Relaxed surfaces of AlHfCo2 (Fm-3m)

Miller indices refer to the conventional cell with roughly a = 6.0 Å. A slab's termination, or an adsorbate's site, needn't be the most stable one. Unless it was free, the lattice is the bulk crystal's, which may come from another functional.

A (110) slab (6 Al, 12 Co and 6 Hf atoms), relaxed in r2SCAN:
24
Lattice="4.3063 0 0 0 5.9061 0 0 0 25.7657" pbc="T T F"
Hf 2.153 0 7.467
Al 2.153 2.953 7.527
Co 0 1.559 7.577
Co 0 4.347 7.577
Al 0 0 9.606
Co 2.153 1.447 9.629
Co 2.153 4.459 9.629
Hf 0 2.953 9.684
Hf 2.153 0 11.8
Co 0 1.47 11.81
Al 2.153 2.953 11.812
Co 0 4.436 11.81
Al 0 0 13.953
Co 2.153 1.483 13.955
Hf 0 2.953 13.966
Co 2.153 4.423 13.956
Hf 2.153 0 16.081
Co 0 1.506 16.137
Co 0 4.4 16.137
Al 2.153 2.953 16.16
Al 0 0 18.239
Co 2.153 1.394 18.189
Co 2.153 4.512 18.188
Hf 0 2.953 18.299

A (331) slab (16 Al, 32 Co and 16 Hf atoms, net moment 0.4 μB), relaxed in r2SCAN:
64
Lattice="4.3063 0 0 0 18.234 0 0 0 26.1586" pbc="T T F"
Hf 2.153 16.583 7.649
Co 2.153 9.126 7.999
Co 0 18.145 7.978
Al 2.153 1.298 8.237
Al 0 10.472 8.331
Co 0 2.658 8.598
Co 2.153 11.838 8.586
Hf 0 13.393 8.818
Hf 2.153 4.202 8.851
Co 0 5.709 9.292
Co 2.153 14.796 9.316
Al 2.153 7.098 9.614
Al 0 16.189 9.604
Co 0 8.476 9.859
Co 2.153 17.596 9.931
Hf 0 0.823 10.328
Hf 2.153 9.948 10.327
Co 2.153 2.299 10.62
Co 0 11.447 10.64
Al 0 3.715 10.929
Al 2.153 12.823 10.947
Co 2.153 5.112 11.291
Co 0 14.232 11.284
Hf 0 6.568 11.683
Hf 2.153 15.679 11.698
Co 0 17.116 12.046
Co 2.153 7.988 12.051
Al 2.153 0.328 12.398
Al 0 9.446 12.367
Co 0 1.775 12.734
Co 2.153 10.894 12.748
Hf 2.153 3.195 13.072
Hf 0 12.315 13.087
Co 0 4.616 13.41
Co 2.153 13.735 13.424
Al 2.153 6.064 13.791
Al 0 15.182 13.761
Co 0 7.522 14.108
Co 2.153 16.628 14.112
Hf 2.153 8.942 14.476
Hf 0 18.065 14.461
Co 2.153 1.278 14.874
Co 0 10.398 14.868
Al 0 2.687 15.212
Al 2.153 11.795 15.229
Co 2.153 4.063 15.518
Co 0 13.211 15.538
Hf 0 5.562 15.831
Hf 2.153 14.687 15.831
Co 0 16.148 16.227
Co 2.153 7.034 16.299
Al 0 8.412 16.545
Al 2.153 17.555 16.555
Co 0 0.714 16.843
Co 2.153 9.801 16.866
Hf 2.153 2.117 17.341
Hf 0 11.308 17.308
Co 0 3.672 17.572
Co 2.153 12.852 17.56
Al 2.153 5.038 17.828
Al 0 14.212 17.922
Co 0 6.384 18.16
Co 2.153 15.599 18.18
Hf 0 17.161 18.51

A (111) slab (6 Al, 12 Co and 6 Hf atoms), relaxed in r2SCAN with the first 8 atoms held:
24
Lattice="4.3063 0 0 0 7.3093 0 0 0 24.5688" pbc="T T F"
Hf 2.153 3.504 10.98
Hf 0 7.158 10.98
Co 2.153 1.042 11.849
Co 0 4.697 11.849
Al 0 2.235 12.719
Al 2.153 5.89 12.719
Co 2.153 3.428 13.589
Co 0 7.083 13.589
Hf 0 2.323 7.575
Hf 2.153 5.977 7.575
Co 2.153 3.55 8.455
Co 0 7.204 8.455
Al 2.153 1.098 9.202
Al 0 4.753 9.202
Co 0 2.313 10.06
Co 2.153 5.968 10.06
Hf 2.153 0.972 14.461
Hf 0 4.627 14.461
Co 0 2.141 15.446
Co 2.153 5.795 15.446
Al 2.153 3.376 16.118
Al 0 7.031 16.118
Co 2.153 0.886 16.909
Co 0 4.541 16.909

A (210) slab (16 Al, 32 Co and 16 Hf atoms), relaxed in r2SCAN:
64
Lattice="6.09 0 0 0 13.2897 0 0 0 25.8259" pbc="T T F"
Hf 3.045 13.242 7.597
Al 0 13.1 7.658
Co 1.588 4.736 8.319
Co 4.502 4.736 8.319
Co 1.519 11.317 8.312
Co 4.571 11.317 8.312
Hf 0 2.679 8.754
Hf 3.045 9.19 8.787
Al 0 9.313 8.839
Al 3.045 2.696 8.882
Co 1.531 0.659 9.502
Co 4.559 0.659 9.502
Co 1.354 7.239 9.495
Co 4.736 7.239 9.495
Al 0 5.215 10.233
Hf 3.045 5.28 10.244
Al 3.045 11.876 10.204
Hf 0 11.897 10.274
Co 1.563 9.867 10.83
Co 4.527 9.867 10.83
Co 1.481 3.222 10.867
Co 4.609 3.222 10.867
Al 0 1.246 11.549
Hf 0 7.875 11.547
Al 3.045 7.877 11.504
Hf 3.045 1.238 11.558
Co 1.514 5.866 12.271
Co 4.576 5.866 12.271
Co 1.535 12.52 12.259
Co 4.555 12.52 12.259
Hf 0 3.86 12.93
Al 3.045 3.858 12.91
Al 0 10.494 12.915
Hf 3.045 10.493 12.895
Co 1.51 1.833 13.567
Co 4.58 1.833 13.567
Co 1.531 8.487 13.554
Co 4.559 8.487 13.554
Al 0 6.476 14.322
Hf 3.045 6.478 14.278
Hf 0 13.115 14.268
Al 3.045 13.107 14.277
Co 1.482 4.486 14.995
Co 4.608 4.486 14.995
Co 1.564 11.131 14.959
Co 4.526 11.131 14.959
Al 0 2.477 15.622
Hf 3.045 2.456 15.551
Hf 0 9.073 15.581
Al 3.045 9.138 15.593
Co 1.514 0.404 16.324
Co 4.576 0.404 16.324
Co 1.691 7.114 16.33
Co 4.399 7.114 16.33
Al 0 11.657 16.943
Al 3.045 5.04 16.987
Hf 0 5.163 17.039
Hf 3.045 11.674 17.072
Co 1.526 3.036 17.513
Co 4.564 3.036 17.513
Co 1.457 9.617 17.506
Co 4.633 9.617 17.506
Hf 0 1.111 18.229
Al 3.045 1.253 18.168
